Relaxed structures from a DFT study of Si(nPr)Cl3 adsorbed on amorphous HfO2 with 6.7 OH per nm²

They can include metastable forms and reference structures, such as a clean host or a free molecule. Learned potentials proposed many of the starting structures, and made any amorphous part.

A slab (C3Cl3H21Hf28O63Si), relaxed in r2SCAN+rVV10 with the first 49 atoms held:
119
Lattice="11.0452 0 0 -0.3012 10.8186 0 0 0 34" pbc="T T F"
H 3.936 6.808 5
O 4.146 7.473 5.655
H 0.503 1.544 6.021
H 2.618 3.776 6.006
O 1.034 0.885 6.479
O 1.971 3.436 6.627
H 6.892 8.544 6.691
O 1.544 9.102 6.869
O 9.528 8.735 7.066
Hf 3.057 7.979 7.209
H 4.377 10.627 7.22
O 2.018 6.307 7.3
O 4.565 9.685 7.311
O 6.901 8.257 7.61
Hf -0.088 9.996 7.559
O 10.165 4.413 7.75
Hf 2.333 1.742 7.914
O 4.261 1.958 7.916
Hf 1.026 4.792 7.981
H 6.879 6.044 7.958
O 9.872 0.572 8.287
O 6.962 5.309 8.578
O 7.571 2.533 8.751
Hf 8.725 8.243 8.782
O 1.72 0.124 8.932
Hf 5.617 9.168 9.042
O 1.548 3.061 9.13
Hf 8.717 4.309 9.109
O 3.958 7.954 9.117
Hf 5.618 2.347 9.356
O 9.403 6.454 9.389
O 10.53 9.066 9.431
O 5.564 0.263 9.567
Hf 8.797 1.012 9.78
O 7.66 9.826 9.836
O 0.983 5.385 9.872
O 5.046 4.194 9.951
O 6.887 7.56 9.973
O 9.74 2.813 10.215
Hf 6.206 5.764 10.69
O 1.466 8.172 10.661
Hf 0.733 10.249 10.7
Hf -0.152 6.857 10.828
Hf 0.517 3.438 10.92
O 7.726 4.499 10.956
O 4.279 2.079 11.061
O 6.846 1.814 11.203
Hf 3.387 7.977 11.179
O 5.192 9.052 11.168
O 9.972 0.159 11.251
O 0.987 1.481 11.341
O 4.172 6.113 11.328
Hf 5.156 0.3 11.637
O 10.299 5.038 11.597
O 2.798 10.178 11.552
Hf 7.382 8.697 11.747
Hf 4.023 4.004 11.766
O 9.407 8.091 11.792
O 2.086 3.875 12.165
O 6.734 6.886 12.468
O 6.691 10.457 12.494
Hf 7.48 3.13 12.602
O 5.771 4.247 12.606
O 0.454 9.903 12.729
O 0.393 6.871 12.92
Hf 10.794 1.063 12.984
O 8.859 1.719 13.217
O -0.072 3.152 13.235
O 3.02 8.108 13.242
O 4.437 0.145 13.534
Hf 10.229 5.15 13.584
Hf 10.159 8.591 13.748
O 8.283 4.698 13.799
O 7.944 8.763 13.841
Hf 2.252 10.085 13.762
H 5.793 4.876 13.918
O 3.206 5.198 14.021
Hf 7.919 0.145 14.141
O 1.57 1.222 14.076
O 6.564 1.864 14.082
Hf 1.861 3.328 14.169
O 3.899 2.854 14.296
Hf 7.425 6.692 14.378
Hf 1.936 6.798 14.377
O 9.632 10.521 14.386
O 9.464 6.835 14.62
O 0.752 5.049 14.824
O 5.88 5.319 14.837
O 0.997 8.621 14.863
Hf 4.931 1.334 15.085
O 3.118 10.688 15.713
O 6.253 10.702 15.72
Hf 4.199 4.673 15.81
O 6.675 7.635 15.98
H 6.139 9.767 15.979
O 2.968 6.462 16.171
Cl 9.055 2.543 16.252
O 2.37 3.572 16.251
H 2.513 10.763 16.456
O 5.091 2.818 16.597
H 6.096 7.125 16.568
H 1.695 4.111 16.679
H 10.312 10.661 16.737
H 3.175 6.924 16.987
H 9.067 8.49 16.997
H -0.23 8.285 17.181
H 5.693 2.847 17.346
O 4.928 5.542 17.488
C 9.929 8.743 17.623
C 10.098 10.254 17.73
H 7.945 10.577 17.77
H 5.62 5.162 18.033
Si 9.13 1.93 18.206
C 9.14 0.096 18.312
H -0.089 10.496 18.364
H 9.756 8.294 18.604
Cl 7.463 2.715 19.134
Cl 10.777 2.78 19.056
H 8.692 10.626 19.359

A slab (C3Cl3H21Hf28O63Si), relaxed in r2SCAN+rVV10 with the first 49 atoms held:
119
Lattice="11.0452 0 0 -0.3012 10.8186 0 0 0 34" pbc="T T F"
H 3.936 6.808 5
O 4.146 7.473 5.655
H 0.503 1.544 6.021
H 2.618 3.776 6.006
O 1.034 0.885 6.479
O 1.971 3.436 6.627
H 6.892 8.544 6.691
O 1.544 9.102 6.869
O 9.528 8.735 7.066
Hf 3.057 7.979 7.209
H 4.377 10.627 7.22
O 2.018 6.307 7.3
O 4.565 9.685 7.311
O 6.901 8.257 7.61
Hf -0.088 9.996 7.559
O 10.165 4.413 7.75
Hf 2.333 1.742 7.914
O 4.261 1.958 7.916
Hf 1.026 4.792 7.981
H 6.879 6.044 7.958
O 9.872 0.572 8.287
O 6.962 5.309 8.578
O 7.571 2.533 8.751
Hf 8.725 8.243 8.782
O 1.72 0.124 8.932
Hf 5.617 9.168 9.042
O 1.548 3.061 9.13
Hf 8.717 4.309 9.109
O 3.958 7.954 9.117
Hf 5.618 2.347 9.356
O 9.403 6.454 9.389
O 10.53 9.066 9.431
O 5.564 0.263 9.567
Hf 8.797 1.012 9.78
O 7.66 9.826 9.836
O 0.983 5.385 9.872
O 5.046 4.194 9.951
O 6.887 7.56 9.973
O 9.74 2.813 10.215
Hf 6.206 5.764 10.69
O 1.466 8.172 10.661
Hf 0.733 10.249 10.7
Hf -0.152 6.857 10.828
Hf 0.517 3.438 10.92
O 7.726 4.499 10.956
O 4.279 2.079 11.061
O 6.846 1.814 11.203
Hf 3.387 7.977 11.179
O 5.192 9.052 11.168
O 9.975 0.159 11.247
O 0.988 1.482 11.34
O 4.172 6.113 11.328
O 2.8 10.175 11.549
Hf 5.158 0.301 11.637
O 10.298 5.037 11.597
Hf 4.022 4.004 11.763
O 9.403 8.09 11.789
Hf 7.378 8.697 11.75
O 2.086 3.872 12.167
O 6.734 6.884 12.469
O 6.69 10.458 12.5
Hf 7.477 3.128 12.606
O 5.767 4.245 12.607
O 0.457 9.899 12.726
O 0.393 6.869 12.918
Hf 10.794 1.064 12.981
O 8.859 1.721 13.213
O -0.072 3.153 13.238
O 3.015 8.109 13.245
O 4.424 0.162 13.528
Hf 10.228 5.147 13.584
Hf 10.157 8.588 13.74
O 8.282 4.694 13.811
O 7.939 8.758 13.846
Hf 2.249 10.087 13.759
H 5.784 4.882 13.918
O 3.2 5.197 14.024
Hf 7.921 0.149 14.149
O 1.569 1.222 14.075
O 6.561 1.865 14.087
Hf 1.861 3.329 14.173
O 3.898 2.857 14.317
Hf 7.427 6.689 14.38
Hf 1.931 6.799 14.38
O 9.635 10.514 14.362
O 9.465 6.834 14.619
O 0.746 5.05 14.828
O 5.872 5.324 14.837
O 0.984 8.619 14.869
Hf 4.932 1.325 15.091
O 3.118 10.676 15.71
O 6.215 10.665 15.687
Hf 4.194 4.67 15.812
H 6.089 9.733 15.947
O 6.704 7.613 16.008
O 2.967 6.463 16.171
O 2.36 3.582 16.257
Cl 8.916 2.025 16.424
H 2.524 10.734 16.463
O 5.083 2.808 16.609
H 6.113 7.102 16.585
H 1.687 4.134 16.672
H 10.135 9.925 16.789
H 8.443 9.437 16.883
H 3.175 6.921 16.99
H 5.647 2.811 17.385
H -0.196 7.567 17.407
O 4.92 5.54 17.492
H 9.162 7.072 17.489
C 9.28 9.836 17.471
Si 9.159 0.724 18.013
H 5.588 5.161 18.064
C 9.984 7.493 18.071
C 9.604 8.866 18.616
H 10.227 6.802 18.879
Cl 7.416 0.794 19.085
Cl 10.646 1.519 19.165
H 10.422 9.268 19.221
H 8.738 8.776 19.279

A slab (C3Cl3H21Hf28O63Si), relaxed in r2SCAN+rVV10 with the first 49 atoms held:
119
Lattice="11.0452 0 0 -0.3012 10.8186 0 0 0 34" pbc="T T F"
H 3.936 6.808 5
O 4.146 7.473 5.655
H 0.503 1.544 6.021
H 2.618 3.776 6.006
O 1.034 0.885 6.479
O 1.971 3.436 6.627
H 6.892 8.544 6.691
O 1.544 9.102 6.869
O 9.528 8.735 7.066
Hf 3.057 7.979 7.209
H 4.377 10.627 7.22
O 2.018 6.307 7.3
O 4.565 9.685 7.311
O 6.901 8.257 7.61
Hf -0.088 9.996 7.559
O 10.165 4.413 7.75
Hf 2.333 1.742 7.914
O 4.261 1.958 7.916
Hf 1.026 4.792 7.981
H 6.879 6.044 7.958
O 9.872 0.572 8.287
O 6.962 5.309 8.578
O 7.571 2.533 8.751
Hf 8.725 8.243 8.782
O 1.72 0.124 8.932
Hf 5.617 9.168 9.042
O 1.548 3.061 9.13
Hf 8.717 4.309 9.109
O 3.958 7.954 9.117
Hf 5.618 2.347 9.356
O 9.403 6.454 9.389
O 10.53 9.066 9.431
O 5.564 0.263 9.567
Hf 8.797 1.012 9.78
O 7.66 9.826 9.836
O 0.983 5.385 9.872
O 5.046 4.194 9.951
O 6.887 7.56 9.973
O 9.74 2.813 10.215
Hf 6.206 5.764 10.69
O 1.466 8.172 10.661
Hf 0.733 10.249 10.7
Hf -0.152 6.857 10.828
Hf 0.517 3.438 10.92
O 7.726 4.499 10.956
O 4.279 2.079 11.061
O 6.846 1.814 11.203
Hf 3.387 7.977 11.179
O 5.192 9.052 11.168
O 9.976 0.158 11.248
O 0.989 1.481 11.342
O 4.172 6.113 11.328
Hf 5.158 0.301 11.637
O 10.299 5.037 11.598
O 2.799 10.176 11.551
Hf 7.38 8.698 11.75
Hf 4.024 4.004 11.765
O 9.405 8.091 11.791
O 2.087 3.874 12.166
O 6.734 6.886 12.469
O 6.689 10.457 12.501
Hf 7.481 3.129 12.601
O 5.771 4.247 12.604
O 0.455 9.902 12.729
O 0.393 6.871 12.919
Hf 10.794 1.063 12.983
O 8.858 1.713 13.204
O -0.072 3.151 13.235
O 3.018 8.109 13.243
O 4.427 0.162 13.529
Hf 10.229 5.148 13.585
Hf 10.158 8.591 13.744
O 8.284 4.694 13.807
O 7.946 8.764 13.844
Hf 2.252 10.086 13.759
H 5.792 4.873 13.918
O 3.204 5.199 14.02
Hf 7.923 0.147 14.149
O 1.568 1.222 14.083
O 6.566 1.868 14.084
Hf 1.862 3.328 14.17
O 3.9 2.859 14.306
Hf 7.426 6.689 14.38
Hf 1.934 6.798 14.377
O 9.638 10.521 14.387
O 9.465 6.835 14.617
O 0.751 5.047 14.825
O 5.879 5.315 14.837
O 0.993 8.622 14.866
Hf 4.935 1.331 15.087
O 3.128 10.675 15.71
O 6.233 10.695 15.703
Hf 4.196 4.673 15.808
O 6.682 7.616 15.99
H 6.124 9.768 15.987
O 2.373 3.57 16.25
O 2.969 6.464 16.167
Cl 8.954 2.357 16.266
H 2.546 10.715 16.474
O 5.095 2.816 16.603
H 6.095 7.106 16.571
H 1.695 4.096 16.69
H 8.594 9.607 16.738
H 3.173 6.92 16.988
H 10.665 8.162 16.977
H -0.276 10.769 16.97
H 5.711 2.84 17.338
O 4.917 5.545 17.49
H 9.191 7.372 17.551
C 9.877 8.199 17.734
C 9.136 9.529 17.684
C 10.098 10.714 17.837
Si 9.64 1.563 18.036
H 5.581 5.165 18.068
H 8.373 9.558 18.468
H 10.344 8.054 18.712
H 10.732 10.571 18.721
Cl -0.042 2.895 18.774
Cl 8.029 1.531 19.302

A slab (C3Cl3H21Hf28O63Si), relaxed in r2SCAN+rVV10 with the first 49 atoms held:
119
Lattice="11.0452 0 0 -0.3012 10.8186 0 0 0 34" pbc="T T F"
H 3.936 6.808 5
O 4.146 7.473 5.655
H 0.503 1.544 6.021
H 2.618 3.776 6.006
O 1.034 0.885 6.479
O 1.971 3.436 6.627
H 6.892 8.544 6.691
O 1.544 9.102 6.869
O 9.528 8.735 7.066
Hf 3.057 7.979 7.209
H 4.377 10.627 7.22
O 2.018 6.307 7.3
O 4.565 9.685 7.311
O 6.901 8.257 7.61
Hf -0.088 9.996 7.559
O 10.165 4.413 7.75
Hf 2.333 1.742 7.914
O 4.261 1.958 7.916
Hf 1.026 4.792 7.981
H 6.879 6.044 7.958
O 9.872 0.572 8.287
O 6.962 5.309 8.578
O 7.571 2.533 8.751
Hf 8.725 8.243 8.782
O 1.72 0.124 8.932
Hf 5.617 9.168 9.042
O 1.548 3.061 9.13
Hf 8.717 4.309 9.109
O 3.958 7.954 9.117
Hf 5.618 2.347 9.356
O 9.403 6.454 9.389
O 10.53 9.066 9.431
O 5.564 0.263 9.567
Hf 8.797 1.012 9.78
O 7.66 9.826 9.836
O 0.983 5.385 9.872
O 5.046 4.194 9.951
O 6.887 7.56 9.973
O 9.74 2.813 10.215
Hf 6.206 5.764 10.69
O 1.466 8.172 10.661
Hf 0.733 10.249 10.7
Hf -0.152 6.857 10.828
Hf 0.517 3.438 10.92
O 7.726 4.499 10.956
O 4.279 2.079 11.061
O 6.846 1.814 11.203
Hf 3.387 7.977 11.179
O 5.192 9.052 11.168
O 9.959 0.168 11.251
O 0.986 1.478 11.334
O 4.172 6.116 11.33
O 2.794 10.175 11.547
Hf 5.171 0.304 11.645
O 10.293 5.043 11.589
Hf 4.022 3.994 11.772
O 9.409 8.099 11.822
Hf 7.385 8.685 11.762
O 2.078 3.893 12.152
O 6.768 6.871 12.464
O 6.702 10.446 12.524
Hf 7.466 3.126 12.608
O 5.777 4.287 12.593
O 0.452 9.897 12.727
O 0.419 6.857 12.913
Hf 10.767 1.064 12.969
O -0.087 3.153 13.198
O 8.84 1.735 13.287
O 3.015 8.112 13.253
O 4.42 0.146 13.524
Hf 10.246 5.145 13.573
O 8.281 4.731 13.783
H 5.731 5.03 13.813
Hf 10.163 8.605 13.774
Hf 2.251 10.088 13.751
O 7.903 8.721 13.903
O 6.506 1.86 14.013
O 3.197 5.228 13.987
O 1.547 1.228 14.062
Hf 1.834 3.305 14.132
Hf 7.895 0.145 14.187
O 3.883 2.9 14.174
O 9.609 10.525 14.316
Hf 7.496 6.638 14.378
Hf 1.92 6.809 14.382
O 9.519 6.823 14.607
O 0.76 5.032 14.816
O 5.807 5.461 14.75
O 0.993 8.617 14.872
Hf 4.895 1.375 15.072
Hf 4.182 4.647 15.687
O 3.095 10.728 15.699
O 6.508 0.056 15.764
O 2.391 3.547 16.199
O 3.023 6.415 16.191
O 7.128 7.248 16.308
O 5.072 2.887 16.495
H 6.157 10.227 16.478
H 2.501 10.792 16.452
H 1.701 4.055 16.643
H 5.969 3.021 16.947
H 3.079 6.88 17.03
Cl 9.035 9.494 17.024
H 9.753 5.717 17.095
H 5.772 6.28 17.063
O 5.292 5.487 17.396
Cl 7.625 3.705 17.583
H 6.073 4.874 17.627
H 10.682 7.107 17.63
Si 7.807 7.922 17.594
C 10.059 6.278 17.982
H 0.733 5.018 18.404
Cl 6.248 8.832 18.624
C 8.808 6.829 18.685
C 10.863 5.364 18.895
H 8.179 5.995 19.015
H 10.276 4.487 19.171
H 9.087 7.403 19.576
H 0.117 5.879 19.811

A slab (C3Cl3H21Hf28O63Si), relaxed in r2SCAN+rVV10 with the first 49 atoms held:
119
Lattice="11.0452 0 0 -0.3012 10.8186 0 0 0 34" pbc="T T F"
H 3.936 6.808 5
O 4.146 7.473 5.655
H 0.503 1.544 6.021
H 2.618 3.776 6.006
O 1.034 0.885 6.479
O 1.971 3.436 6.627
H 6.892 8.544 6.691
O 1.544 9.102 6.869
O 9.528 8.735 7.066
Hf 3.057 7.979 7.209
H 4.377 10.627 7.22
O 2.018 6.307 7.3
O 4.565 9.685 7.311
O 6.901 8.257 7.61
Hf -0.088 9.996 7.559
O 10.165 4.413 7.75
Hf 2.333 1.742 7.914
O 4.261 1.958 7.916
Hf 1.026 4.792 7.981
H 6.879 6.044 7.958
O 9.872 0.572 8.287
O 6.962 5.309 8.578
O 7.571 2.533 8.751
Hf 8.725 8.243 8.782
O 1.72 0.124 8.932
Hf 5.617 9.168 9.042
O 1.548 3.061 9.13
Hf 8.717 4.309 9.109
O 3.958 7.954 9.117
Hf 5.618 2.347 9.356
O 9.403 6.454 9.389
O 10.53 9.066 9.431
O 5.564 0.263 9.567
Hf 8.797 1.012 9.78
O 7.66 9.826 9.836
O 0.983 5.385 9.872
O 5.046 4.194 9.951
O 6.887 7.56 9.973
O 9.74 2.813 10.215
Hf 6.206 5.764 10.69
O 1.466 8.172 10.661
Hf 0.733 10.249 10.7
Hf -0.152 6.857 10.828
Hf 0.517 3.438 10.92
O 7.726 4.499 10.956
O 4.279 2.079 11.061
O 6.846 1.814 11.203
Hf 3.387 7.977 11.179
O 5.192 9.052 11.168
O 9.937 0.164 11.246
O 0.991 1.475 11.318
O 4.153 6.127 11.379
O 2.793 10.185 11.525
Hf 5.183 0.304 11.63
O 10.32 5.108 11.687
Hf 4.032 3.927 11.78
O 9.458 8.076 11.827
Hf 7.407 8.724 11.752
O 2.085 3.997 12.178
O 5.804 4.376 12.544
O 6.752 6.931 12.459
O 6.671 10.469 12.531
Hf 7.454 3.16 12.6
O 0.415 9.915 12.69
Hf 10.727 1.052 12.947
O -0.047 3.157 13.072
O 8.83 1.759 13.23
O 0.459 6.822 13.233
O 3.04 8.205 13.301
O 4.379 0.349 13.47
Hf 10.21 5.143 13.691
Hf 2.251 10.184 13.684
O 3.902 3.084 13.844
O 8.293 4.729 13.787
Hf 10.156 8.621 13.796
O 7.961 8.802 13.825
H 5.759 4.931 13.878
O 1.536 1.207 14.029
O 6.505 1.971 14.047
Hf 1.809 3.218 14.105
Hf 7.857 0.225 14.185
Hf 7.369 6.799 14.381
O 9.586 10.557 14.355
O 2.432 5.148 14.639
O 9.405 6.853 14.66
Hf 1.986 7.166 14.688
O 5.765 5.423 14.784
O 0.976 8.923 14.865
Hf 4.766 1.552 15.036
O 0.022 4.058 15.361
O 3.142 10.746 15.64
O 6.37 0.079 15.657
Hf 4.103 4.768 15.796
O 6.448 7.824 15.804
O 3.762 6.953 15.922
O 2.918 2.846 16.01
H 5.533 7.554 15.995
H 5.897 9.995 15.977
H 6.38 3.29 16.219
O 5.439 3.11 16.321
H 2.533 10.719 16.385
H 8.201 4.887 16.521
Cl 9.255 1.948 16.589
Si 10.299 3.766 16.756
H 3.509 7.074 16.849
H 2.454 2.737 16.852
Cl 0.9 6.767 16.91
H 9.421 5.993 17.16
C 9.007 4.987 17.265
O 3.984 5.085 17.722
Cl 0.615 3.373 18.249
H 6.513 5.716 18.264
H 4.277 4.459 18.387
C 8.432 4.78 18.669
H 8.037 3.763 18.766
H 7.727 6.815 18.907
C 7.339 5.797 18.974
H 9.239 4.869 19.402
H 6.933 5.653 19.977

A slab (C3Cl3H21Hf28O63Si), relaxed in r2SCAN+rVV10 with the first 49 atoms held:
119
Lattice="11.0452 0 0 -0.3012 10.8186 0 0 0 34" pbc="T T F"
H 3.936 6.808 5
O 4.146 7.473 5.655
H 0.503 1.544 6.021
H 2.618 3.776 6.006
O 1.034 0.885 6.479
O 1.971 3.436 6.627
H 6.892 8.544 6.691
O 1.544 9.102 6.869
O 9.528 8.735 7.066
Hf 3.057 7.979 7.209
H 4.377 10.627 7.22
O 2.018 6.307 7.3
O 4.565 9.685 7.311
O 6.901 8.257 7.61
Hf -0.088 9.996 7.559
O 10.165 4.413 7.75
Hf 2.333 1.742 7.914
O 4.261 1.958 7.916
Hf 1.026 4.792 7.981
H 6.879 6.044 7.958
O 9.872 0.572 8.287
O 6.962 5.309 8.578
O 7.571 2.533 8.751
Hf 8.725 8.243 8.782
O 1.72 0.124 8.932
Hf 5.617 9.168 9.042
O 1.548 3.061 9.13
Hf 8.717 4.309 9.109
O 3.958 7.954 9.117
Hf 5.618 2.347 9.356
O 9.403 6.454 9.389
O 10.53 9.066 9.431
O 5.564 0.263 9.567
Hf 8.797 1.012 9.78
O 7.66 9.826 9.836
O 0.983 5.385 9.872
O 5.046 4.194 9.951
O 6.887 7.56 9.973
O 9.74 2.813 10.215
Hf 6.206 5.764 10.69
O 1.466 8.172 10.661
Hf 0.733 10.249 10.7
Hf -0.152 6.857 10.828
Hf 0.517 3.438 10.92
O 7.726 4.499 10.956
O 4.279 2.079 11.061
O 6.846 1.814 11.203
Hf 3.387 7.977 11.179
O 5.192 9.052 11.168
O 9.959 0.163 11.262
O 0.98 1.477 11.339
O 4.169 6.112 11.327
Hf 5.155 0.3 11.637
O 10.299 5.036 11.593
O 2.796 10.18 11.551
Hf 7.382 8.695 11.747
Hf 4.022 4.005 11.764
O 9.405 8.088 11.796
O 2.086 3.869 12.165
O 6.722 6.888 12.463
O 6.693 10.457 12.493
Hf 7.478 3.124 12.608
O 5.769 4.238 12.607
O 0.451 9.901 12.729
O 0.395 6.867 12.916
Hf 10.79 1.061 12.991
O -0.071 3.153 13.232
O 3.024 8.111 13.24
O 8.861 1.726 13.262
O 4.436 0.146 13.534
Hf 10.231 5.146 13.578
O 8.275 4.716 13.773
Hf 10.161 8.591 13.755
O 7.938 8.755 13.845
Hf 2.251 10.087 13.761
H 5.787 4.87 13.915
O 3.21 5.193 14.015
Hf 7.915 0.13 14.147
O 1.571 1.222 14.071
O 6.563 1.861 14.088
Hf 1.862 3.327 14.17
O 3.895 2.852 14.306
Hf 7.429 6.681 14.368
Hf 1.943 6.797 14.369
O 9.629 10.515 14.391
O 9.469 6.829 14.62
O 0.758 5.053 14.817
O 5.879 5.312 14.834
O 0.997 8.614 14.861
Hf 4.931 1.331 15.092
O 3.115 10.686 15.712
O 6.255 10.717 15.726
Hf 4.2 4.667 15.809
O 6.732 7.561 16.027
H 6.16 9.805 16.051
O 2.977 6.465 16.162
O 2.368 3.575 16.252
Cl 9.332 3.003 16.364
H 2.507 10.763 16.453
O 5.09 2.817 16.6
H 6.128 7.059 16.597
H 1.697 4.113 16.687
H 10.613 6.085 16.78
H 3.175 6.921 16.983
H 9.208 8.174 17.07
H 5.733 2.861 17.314
H -0.109 8.457 17.333
O 4.929 5.527 17.494
H 8.182 5.953 17.488
C 10.056 7.939 17.718
C 10.284 6.433 17.763
H 5.514 5.088 18.115
Si 9.137 3.854 18.216
C 9.004 5.688 18.167
H 0.041 6.194 18.47
H 9.828 8.331 18.713
Cl 7.428 3.055 19.059
H 8.677 6.002 19.167
Cl 10.725 3.245 19.341

A slab (C3Cl3H21Hf28O63Si), relaxed in r2SCAN+rVV10 with the first 49 atoms held:
119
Lattice="11.0452 0 0 -0.3012 10.8186 0 0 0 34" pbc="T T F"
H 3.936 6.808 5
O 4.146 7.473 5.655
H 0.503 1.544 6.021
H 2.618 3.776 6.006
O 1.034 0.885 6.479
O 1.971 3.436 6.627
H 6.892 8.544 6.691
O 1.544 9.102 6.869
O 9.528 8.735 7.066
Hf 3.057 7.979 7.209
H 4.377 10.627 7.22
O 2.018 6.307 7.3
O 4.565 9.685 7.311
O 6.901 8.257 7.61
Hf -0.088 9.996 7.559
O 10.165 4.413 7.75
Hf 2.333 1.742 7.914
O 4.261 1.958 7.916
Hf 1.026 4.792 7.981
H 6.879 6.044 7.958
O 9.872 0.572 8.287
O 6.962 5.309 8.578
O 7.571 2.533 8.751
Hf 8.725 8.243 8.782
O 1.72 0.124 8.932
Hf 5.617 9.168 9.042
O 1.548 3.061 9.13
Hf 8.717 4.309 9.109
O 3.958 7.954 9.117
Hf 5.618 2.347 9.356
O 9.403 6.454 9.389
O 10.53 9.066 9.431
O 5.564 0.263 9.567
Hf 8.797 1.012 9.78
O 7.66 9.826 9.836
O 0.983 5.385 9.872
O 5.046 4.194 9.951
O 6.887 7.56 9.973
O 9.74 2.813 10.215
Hf 6.206 5.764 10.69
O 1.466 8.172 10.661
Hf 0.733 10.249 10.7
Hf -0.152 6.857 10.828
Hf 0.517 3.438 10.92
O 7.726 4.499 10.956
O 4.279 2.079 11.061
O 6.846 1.814 11.203
Hf 3.387 7.977 11.179
O 5.192 9.052 11.168
O 9.963 0.185 11.262
O 0.999 1.496 11.36
O 4.18 6.142 11.36
O 10.286 5.047 11.606
O 2.784 10.19 11.573
Hf 5.14 0.309 11.654
Hf 7.383 8.709 11.747
Hf 4.037 3.943 11.802
O 9.405 8.112 11.822
O 2.059 4.105 12.159
O 6.791 6.876 12.432
O 6.697 10.47 12.499
Hf 7.423 3.164 12.595
O 5.787 4.382 12.614
O 0.433 9.909 12.735
O 0.409 6.857 12.933
Hf 10.754 1.066 12.998
O -0.047 3.151 13.196
O 8.825 1.776 13.317
O 3.005 8.095 13.252
O 4.456 0.11 13.562
O 3.831 2.751 13.577
Hf 10.289 5.148 13.594
O 8.298 4.738 13.824
Hf 10.152 8.619 13.767
Hf 2.251 10.1 13.766
O 7.867 8.714 13.901
O 6.464 1.937 14.004
O 1.526 1.205 14.081
Hf 1.907 3.315 14.075
H 5.554 5.212 14.066
Hf 7.813 0.213 14.168
Hf 7.501 6.633 14.288
O 3.242 5.157 14.381
Hf 1.94 6.827 14.41
O 9.543 10.523 14.375
O 9.517 6.839 14.628
O 0.805 4.988 14.842
O 5.762 5.679 14.927
O 0.971 8.626 14.87
Hf 4.701 1.596 14.965
O 6.416 0.182 15.741
O 3.09 10.792 15.701
O 2.998 2.933 15.917
H 6.36 3.432 16.107
O 5.42 3.252 16.208
Hf 4.137 4.979 16.174
O 3.022 6.855 16.197
H 5.866 10.209 16.23
O 7.172 7.291 16.325
H 2.747 0.088 16.407
H 2.602 2.844 16.798
H 6.447 6.791 16.854
H 2.93 7.377 17.002
H 7.807 7.649 16.953
O 5.379 6.026 17.572
Cl 2.76 4.54 18.244
Si 5.282 6.569 19.083
Cl 3.704 7.906 19.262
Cl 6.971 7.774 19.39
H 4.475 4.641 20.296
H 6.226 4.775 20.352
C 5.294 5.344 20.463
C 5.208 5.951 21.867
H 4.275 6.514 21.96
H 6.018 6.671 22.012
H 4.453 4.167 22.84
H 6.208 4.324 22.895
C 5.271 4.882 22.951
H 5.202 5.322 23.946

A slab (C3Cl3H21Hf28O63Si), relaxed in r2SCAN+rVV10 with the first 49 atoms held:
119
Lattice="11.0452 0 0 -0.3012 10.8186 0 0 0 34" pbc="T T F"
H 3.936 6.808 5
O 4.146 7.473 5.655
H 0.503 1.544 6.021
H 2.618 3.776 6.006
O 1.034 0.885 6.479
O 1.971 3.436 6.627
H 6.892 8.544 6.691
O 1.544 9.102 6.869
O 9.528 8.735 7.066
Hf 3.057 7.979 7.209
H 4.377 10.627 7.22
O 2.018 6.307 7.3
O 4.565 9.685 7.311
O 6.901 8.257 7.61
Hf -0.088 9.996 7.559
O 10.165 4.413 7.75
Hf 2.333 1.742 7.914
O 4.261 1.958 7.916
Hf 1.026 4.792 7.981
H 6.879 6.044 7.958
O 9.872 0.572 8.287
O 6.962 5.309 8.578
O 7.571 2.533 8.751
Hf 8.725 8.243 8.782
O 1.72 0.124 8.932
Hf 5.617 9.168 9.042
O 1.548 3.061 9.13
Hf 8.717 4.309 9.109
O 3.958 7.954 9.117
Hf 5.618 2.347 9.356
O 9.403 6.454 9.389
O 10.53 9.066 9.431
O 5.564 0.263 9.567
Hf 8.797 1.012 9.78
O 7.66 9.826 9.836
O 0.983 5.385 9.872
O 5.046 4.194 9.951
O 6.887 7.56 9.973
O 9.74 2.813 10.215
Hf 6.206 5.764 10.69
O 1.466 8.172 10.661
Hf 0.733 10.249 10.7
Hf -0.152 6.857 10.828
Hf 0.517 3.438 10.92
O 7.726 4.499 10.956
O 4.279 2.079 11.061
O 6.846 1.814 11.203
Hf 3.387 7.977 11.179
O 5.192 9.052 11.168
O 9.971 0.185 11.26
O 1.007 1.502 11.354
O 4.185 6.141 11.354
O 10.284 5.053 11.604
O 2.797 10.192 11.582
Hf 5.144 0.298 11.655
Hf 7.391 8.714 11.74
Hf 4.017 3.956 11.768
O 9.416 8.118 11.789
O 2.046 4.124 12.151
O 6.797 6.879 12.457
O 6.685 10.461 12.499
Hf 7.417 3.155 12.615
O 5.766 4.343 12.602
O 0.45 9.917 12.73
O 0.392 6.873 12.939
Hf 10.769 1.077 12.994
O -0.057 3.165 13.192
O 8.833 1.781 13.306
O 3 8.095 13.252
O 4.476 0.109 13.586
O 3.802 2.786 13.558
Hf 10.238 5.161 13.591
Hf 10.15 8.618 13.747
O 8.265 4.739 13.797
O 7.929 8.748 13.841
Hf 2.251 10.098 13.772
H 5.599 5.106 14.013
O 1.541 1.231 14.07
O 6.469 1.872 14.104
Hf 1.864 3.367 14.074
Hf 7.872 0.183 14.162
Hf 7.45 6.681 14.331
O 3.211 5.181 14.361
Hf 1.918 6.833 14.41
O 9.594 10.538 14.365
O 9.477 6.852 14.609
O 0.763 5.008 14.844
Hf 4.61 1.665 14.911
O 5.764 5.582 14.881
O 0.983 8.646 14.871
O 3.381 0.039 15.71
O 2.953 2.986 15.905
O 6.618 7.852 15.947
O 6.612 10.556 15.916
H 6.574 8.842 16.01
H 6.337 3.399 16.075
O 5.402 3.209 16.225
Hf 4.149 4.992 16.154
O 2.987 6.828 16.223
H 2.717 0.194 16.389
H 6.018 7.384 16.584
H 7.06 0.066 16.806
H 2.602 2.923 16.811
H 2.852 7.314 17.039
Cl 8.219 5.086 17.121
O 5.423 6.054 17.437
Cl 2.958 4.485 18.325
Si 6.623 5.619 18.395
H 5.959 3.378 18.936
Cl 7.29 7.267 19.43
C 6.333 4.209 19.546
H 8.376 3.521 19.713
H 5.496 4.494 20.193
C 7.543 3.773 20.377
H 6.903 1.722 20.675
H 7.887 4.611 20.99
C 7.221 2.581 21.27
H 8.089 2.279 21.858
H 6.411 2.819 21.962
